Relaxed structures: R-3c Ga2O3(0001) on F-43m ZnTe(111)B

3 cells of Ga2O3(0001) on 4 of ZnTe(111)B, with [1-100] along [10-1]; the film is strained by −0.3% and −0.3% in the plane and +0.3% along its normal. The learned potential PET-MAD placed the film on the substrate, for up to three pairs of terminations. DFT then relaxed up to 6 Å on each side of the interface, with the rest of the substrate held and the rest of the film rigid, and the same atoms of each slab alone.

The interface (48 Ga, 72 O, 28 Te and 28 Zn atoms), relaxed in r2SCAN+rVV10:
176
Lattice="8.606 0 0 -4.303 7.453 0 0 0 53.76" pbc="T T F"
Zn 4.298 2.672 6.742
Zn -2.308 6.126 6.742
Zn 2.311 6.12 6.741
Te 4.305 0.005 6.83
Te -0.002 0.243 6.775
Te -1.947 3.61 6.771
Te 1.938 3.608 6.771
Zn 0.003 0.014 9.419
Zn -2.14 3.726 9.418
Zn 2.144 3.726 9.417
Zn 4.305 0.005 9.504
Te 2.147 1.25 10.346
Te 6.461 1.249 10.345
Te 0 4.966 10.345
Te 4.303 4.972 10.315
Zn 2.152 1.242 12.969
Zn 6.455 1.242 12.969
Zn 0 4.969 12.969
Zn 4.303 4.969 12.969
Te 0 2.484 13.847
Te 4.303 2.484 13.847
Te -2.151 6.211 13.847
Te 2.152 6.211 13.847
Zn 0 2.484 16.482
Zn 4.303 2.484 16.482
Zn -2.151 6.211 16.482
Zn 2.152 6.211 16.482
Te 0 0 17.36
Te 4.303 0 17.36
Te -2.151 3.726 17.36
Te 2.151 3.726 17.36
Zn 0 0 19.995
Zn 4.303 0 19.995
Zn -2.151 3.726 19.995
Zn 2.151 3.726 19.995
Te 2.152 1.242 20.874
Te 6.455 1.242 20.874
Te 0 4.969 20.874
Te 4.303 4.969 20.874
Zn 2.152 1.242 23.509
Zn 6.455 1.242 23.509
Zn 0 4.969 23.509
Zn 4.303 4.969 23.509
Te -0.009 2.444 24.374
Te 4.343 2.494 24.376
Te -2.15 6.21 24.418
Te 2.123 6.238 24.38
Zn -0.058 2.285 27.011
Zn 4.489 2.546 27.014
Zn 1.998 6.346 27.021
Zn -2.16 6.214 27.064
Te 2.142 3.72 27.454
Te 4.159 0.174 28.036
Te -1.938 3.759 28.033
Te 4.22 7.248 28.042
Zn 2.141 3.719 29.898
Ga 3.64 1.064 30.639
Ga -0.909 3.751 30.638
Ga 3.693 6.345 30.642
O 3.472 2.877 31.088
O 0.745 2.989 31.087
O 2.206 5.294 31.087
O 2.074 0.324 31.152
O 5.176 0.375 31.233
O 7.823 0.567 31.234
O 6.333 2.764 31.232
O 5.118 5.359 31.151
O -0.766 5.477 31.151
Ga 0.722 1.276 32.052
Ga 4.968 3.712 32.052
Ga 0.734 6.171 32.052
Ga 6.444 1.236 32.446
Ga -2.161 6.204 32.389
Ga 2.142 3.719 32.635
O -0.603 2.012 33.419
O 2.024 2.012 33.4
O 4.993 2.196 33.419
O -2.296 4.507 33.412
O 3.679 4.471 33.4
O 0.721 4.675 33.399
O -0.624 6.935 33.412
O 2.035 6.95 33.419
O -3.564 7.169 33.411
Ga 3.581 1.202 34.237
Ga -0.758 3.731 34.237
Ga 3.602 6.225 34.237
Ga 0.695 1.236 34.833
Ga 5.015 3.707 34.833
Ga 0.715 6.214 34.833
O 2.267 0.488 35.648
O 3.572 2.744 35.646
O 0.581 2.967 35.646
O -0.719 5.227 35.649
O 2.272 5.446 35.645
O 4.877 5.442 35.649
O 7.88 0.26 35.657
O 4.882 0.479 35.657
O 6.572 2.966 35.657
Ga 6.444 1.235 36.475
Ga 2.141 3.719 36.475
Ga -2.162 6.203 36.475
Ga 3.576 1.235 37.056
Ga -0.727 3.719 37.056
Ga 3.576 6.204 37.056
O -0.856 1.99 37.888
O 5.138 1.989 37.886
O 2.143 2.21 37.888
O 0.835 4.474 37.886
O 3.447 4.475 37.888
O -2.16 4.694 37.888
O -3.468 6.958 37.886
O -0.856 6.959 37.888
O 2.143 7.179 37.888
Ga 0.706 1.236 38.718
Ga 5.009 3.72 38.718
Ga 0.706 6.204 38.718
Ga 6.444 1.236 39.301
Ga 2.141 3.72 39.301
Ga -2.162 6.204 39.301
O 5.009 0.261 40.131
O 2.013 0.48 40.133
O 8.005 0.481 40.131
O 0.706 2.745 40.131
O 3.702 2.965 40.131
O 6.316 2.965 40.133
O 5.009 5.23 40.131
O -0.601 5.449 40.131
O 2.013 5.449 40.133
Ga 3.575 1.235 40.963
Ga -0.727 3.719 40.963
Ga 3.575 6.203 40.963
Ga 0.707 1.235 41.544
Ga 5.01 3.719 41.544
Ga 0.707 6.204 41.544
O 2.269 1.989 42.374
O 4.881 1.99 42.376
O -0.726 2.21 42.376
O -2.034 4.474 42.374
O 0.579 4.475 42.376
O 3.577 4.694 42.376
O -3.724 6.959 42.376
O 2.269 6.958 42.374
O -0.726 7.179 42.376
Ga 6.444 1.236 43.21
Ga 2.141 3.72 43.21
Ga -2.162 6.204 43.21
Ga 3.574 1.235 43.772
Ga -0.729 3.72 43.772
Ga 3.574 6.204 43.772
O 2.134 0.286 44.629
O 5.117 0.463 44.63
O 7.778 0.471 44.632
O 6.437 2.771 44.629
O 0.814 2.948 44.63
O 3.475 2.955 44.632
O 2.134 5.255 44.629
O -0.828 5.44 44.632
O 5.117 5.432 44.63
Ga 0.707 1.235 45.629
Ga 5.01 3.72 45.629
Ga 0.707 6.204 45.629
Ga 6.445 1.234 45.98
Ga 2.142 3.718 45.98
Ga -2.161 6.203 45.98
O -0.665 1.954 46.875
O 2.017 2.062 46.877
O 5.073 2.171 46.877
O 3.638 4.439 46.875
O -2.286 4.546 46.877
O 0.771 4.655 46.877
O -0.665 6.923 46.875
O 2.017 7.031 46.877
O -3.533 7.139 46.877
Ga 3.576 1.234 47.018
Ga -0.727 3.719 47.018
Ga 3.576 6.203 47.018

The strained slab of R-3c Ga2O3(0001) alone (48 Ga and 72 O atoms), relaxed in r2SCAN+rVV10:
120
Lattice="8.606 0 0 -4.303 7.453 0 0 0 30.24" pbc="T T F"
Ga 3.575 1.234 7.158
Ga -0.728 3.718 7.158
Ga 3.575 6.202 7.158
O 2.076 0.297 7.26
O 5.134 0.404 7.26
O 7.816 0.514 7.26
O 6.379 2.782 7.26
O 0.832 2.889 7.26
O 3.513 2.999 7.26
O 2.076 5.266 7.26
O 5.135 5.372 7.26
O -0.791 5.483 7.26
Ga 0.706 1.234 8.153
Ga 5.009 3.718 8.153
Ga 0.706 6.202 8.153
Ga 6.443 1.234 8.504
Ga 2.14 3.718 8.504
Ga -2.163 6.202 8.504
O -0.628 2 9.502
O 2.036 2.006 9.502
O 5.013 2.179 9.502
O -2.266 4.491 9.502
O 3.675 4.484 9.502
O 0.71 4.663 9.502
O -0.628 6.968 9.502
O 2.036 6.975 9.502
O -3.594 7.147 9.501
Ga 3.574 1.233 10.373
Ga -0.729 3.718 10.373
Ga 3.574 6.202 10.372
Ga 0.706 1.233 10.918
Ga 5.009 3.718 10.918
Ga 0.706 6.202 10.918
O 7.884 0.261 11.759
O 2.262 0.483 11.759
O 4.881 0.471 11.758
O 3.581 2.746 11.759
O 0.578 2.956 11.759
O 6.565 2.967 11.758
O -0.722 5.23 11.759
O 4.88 5.441 11.758
O 2.262 5.451 11.758
Ga 6.443 1.233 12.584
Ga 2.14 3.717 12.584
Ga -2.163 6.202 12.584
Ga 3.575 1.233 13.166
Ga -0.728 3.718 13.166
Ga 3.575 6.202 13.166
O -0.857 1.989 13.997
O 5.136 1.988 13.996
O 2.141 2.208 13.997
O 0.834 4.472 13.996
O 3.446 4.473 13.997
O -2.162 4.693 13.997
O -3.47 6.956 13.996
O -0.857 6.957 13.997
O 2.141 7.177 13.997
Ga 0.705 1.234 14.827
Ga 5.008 3.718 14.827
Ga 0.705 6.203 14.827
Ga 6.442 1.234 15.41
Ga 2.139 3.718 15.41
Ga -2.164 6.202 15.41
O 5.008 0.259 16.24
O 2.011 0.479 16.243
O 8.004 0.479 16.24
O 0.705 2.744 16.24
O 3.701 2.963 16.24
O 6.314 2.963 16.243
O 5.008 5.228 16.24
O -0.602 5.448 16.24
O 2.011 5.447 16.243
Ga 3.574 1.233 17.072
Ga -0.729 3.717 17.072
Ga 3.574 6.202 17.072
Ga 0.706 1.233 17.654
Ga 5.009 3.718 17.654
Ga 0.706 6.202 17.654
O 2.268 1.988 18.484
O 4.88 1.989 18.485
O -0.727 2.208 18.485
O -2.035 4.472 18.484
O 0.577 4.473 18.485
O 3.576 4.693 18.485
O -3.726 6.957 18.485
O 2.268 6.956 18.484
O -0.727 7.177 18.485
Ga 6.442 1.234 19.319
Ga 2.139 3.718 19.319
Ga -2.163 6.203 19.319
Ga 3.573 1.234 19.881
Ga -0.73 3.718 19.881
Ga 3.573 6.202 19.881
O 2.133 0.285 20.738
O 5.116 0.462 20.739
O 7.777 0.469 20.741
O 6.436 2.769 20.738
O 0.813 2.946 20.739
O 3.474 2.954 20.741
O 2.133 5.253 20.738
O -0.829 5.438 20.741
O 5.116 5.43 20.739
Ga 0.706 1.234 21.739
Ga 5.008 3.718 21.739
Ga 0.706 6.202 21.739
Ga 6.444 1.232 22.089
Ga 2.14 3.717 22.089
Ga -2.162 6.201 22.089
O -0.666 1.953 22.985
O 2.016 2.06 22.986
O 5.072 2.169 22.986
O 3.637 4.437 22.985
O -2.287 4.545 22.986
O 0.769 4.653 22.986
O -0.666 6.921 22.985
O 2.016 7.029 22.986
O -3.534 7.138 22.986
Ga 3.575 1.233 23.127
Ga -0.728 3.717 23.127
Ga 3.575 6.201 23.127

The interface (48 Ga, 72 O, 28 Te and 28 Zn atoms), relaxed in r2SCAN+rVV10:
176
Lattice="8.606 0 0 -4.303 7.453 0 0 0 57.6" pbc="T T F"
Te 6.228 3.832 6.765
Zn 6.445 3.729 9.155
Zn 2.162 3.821 10.398
Zn 0.097 7.396 10.392
Zn 4.229 7.4 10.402
Te 2.164 1.238 10.619
Te 6.462 1.397 10.63
Te -0.132 4.882 10.623
Te 4.439 4.893 10.662
Zn 6.456 1.25 13.324
Zn -0.005 4.965 13.32
Zn 4.31 4.966 13.337
Zn 2.154 1.243 13.351
Te 0 2.484 14.172
Te 4.303 2.484 14.172
Te -2.151 6.211 14.172
Te 2.152 6.211 14.172
Zn 0 2.484 16.807
Zn 4.303 2.484 16.807
Zn -2.151 6.211 16.807
Zn 2.152 6.211 16.807
Te 0 0 17.685
Te 4.303 0 17.685
Te -2.151 3.726 17.685
Te 2.151 3.726 17.685
Zn 0 0 20.32
Zn 4.303 0 20.32
Zn -2.151 3.726 20.32
Zn 2.151 3.726 20.32
Te 2.152 1.242 21.199
Te 6.455 1.242 21.199
Te 0 4.969 21.199
Te 4.303 4.969 21.199
Zn 2.152 1.242 23.834
Zn 6.455 1.242 23.834
Zn 0 4.969 23.834
Zn 4.303 4.969 23.834
Te 0 2.484 24.712
Te 4.303 2.484 24.712
Te -2.151 6.211 24.712
Te 2.152 6.211 24.712
Zn 4.309 2.503 27.347
Zn 0.039 2.495 27.352
Zn -2.172 6.225 27.353
Zn 2.183 6.237 27.35
Te 0.012 0.029 28.193
Te -2.114 3.737 28.228
Te 0.005 7.444 28.195
Te 2.169 3.768 28.277
Zn 4.33 0.627 30.725
Zn 0.047 0.157 30.809
Zn 6.045 3.409 30.796
Zn 2.691 3.46 30.86
Te 4.425 5.129 31.812
Te 2.151 1.233 31.949
Te 6.515 1.192 31.957
Ga 4.905 5.258 34.601
Ga 4.936 0.315 34.867
O 0.57 4.572 34.947
O -0.875 6.835 34.938
O -0.877 1.854 34.966
O 2.18 1.967 35.029
O 4.856 2.084 34.964
Ga 0.62 2.803 34.969
O 3.431 4.331 35.024
O -2.136 4.453 34.958
O 2.193 6.922 34.954
O -3.739 7.021 34.959
Ga 2.051 0.285 35.871
Ga 6.351 2.806 35.863
Ga 2.065 5.279 35.879
Ga 7.8 0.292 36.214
Ga 3.5 2.796 36.247
Ga -0.822 5.284 36.191
O 0.716 1.069 37.209
O 3.395 1.073 37.218
O 6.364 1.248 37.198
O 5.041 3.543 37.236
O -0.899 3.564 37.182
O 2.051 3.736 37.224
O 0.718 6.045 37.194
O 3.376 6.055 37.232
O -2.229 6.23 37.215
Ga 4.933 0.301 38.081
Ga 0.619 2.787 38.093
Ga 4.931 5.28 38.057
Ga 2.067 0.302 38.633
Ga 6.353 2.791 38.63
Ga 2.064 5.273 38.636
O 4.935 1.814 39.472
O -0.692 2.042 39.461
O 1.93 2.026 39.469
O 0.631 4.302 39.468
O -2.366 4.517 39.462
O 3.621 4.521 39.468
O -3.67 6.787 39.465
O -0.682 7.006 39.471
O 1.931 6.997 39.468
Ga 7.798 0.305 40.293
Ga 3.495 2.789 40.293
Ga -0.808 5.274 40.293
Ga 4.93 0.305 40.874
Ga 0.627 2.79 40.874
Ga 4.93 5.274 40.874
O 0.498 1.061 41.705
O 6.491 1.06 41.704
O 3.496 1.281 41.706
O 2.188 3.544 41.704
O 4.801 3.545 41.705
O -0.807 3.765 41.706
O -2.115 6.028 41.704
O 0.498 6.029 41.705
O 3.496 6.249 41.706
Ga 2.06 0.306 42.536
Ga 6.363 2.79 42.536
Ga 2.06 5.275 42.536
Ga 7.797 0.306 43.119
Ga 3.494 2.79 43.119
Ga -0.809 5.275 43.119
O 2.06 1.816 43.949
O 5.056 2.036 43.949
O -2.243 4.3 43.949
O 0.753 4.52 43.949
O 2.06 6.784 43.949
O -3.55 7.004 43.949
O -0.937 2.035 43.951
O 3.366 4.519 43.951
O -0.937 7.004 43.951
Ga 4.929 0.305 44.781
Ga 0.626 2.789 44.781
Ga 4.929 5.274 44.781
Ga 2.061 0.305 45.362
Ga 6.364 2.79 45.362
Ga 2.061 5.274 45.362
O 3.623 1.06 46.192
O 6.235 1.061 46.193
O 0.628 1.281 46.194
O -0.68 3.544 46.192
O 1.932 3.545 46.193
O 4.931 3.765 46.194
O -2.371 6.029 46.193
O 3.623 6.028 46.192
O 0.628 6.249 46.194
Ga 7.797 0.306 47.028
Ga 3.494 2.79 47.028
Ga -0.809 5.275 47.028
Ga 4.928 0.306 47.59
Ga 0.625 2.79 47.59
Ga 4.928 5.274 47.59
O -0.815 1.841 48.447
O 2.168 2.018 48.448
O 4.828 2.026 48.45
O 3.487 4.325 48.447
O -2.135 4.502 48.448
O 0.525 4.51 48.45
O -0.815 6.81 48.447
O -3.778 6.995 48.45
O 2.168 6.987 48.448
Ga 2.06 0.306 49.447
Ga 6.363 2.79 49.447
Ga 2.06 5.274 49.447
Ga 7.798 0.304 49.798
Ga 3.495 2.789 49.798
Ga -0.808 5.273 49.798
O 0.689 1.025 50.693
O 3.371 1.133 50.695
O 6.427 1.241 50.695
O 4.991 3.509 50.693
O -0.932 3.617 50.695
O 2.124 3.725 50.695
O 0.689 5.993 50.693
O 3.371 6.101 50.695
O -2.179 6.21 50.695
Ga 4.93 0.305 50.836
Ga 0.627 2.789 50.836
Ga 4.93 5.273 50.836
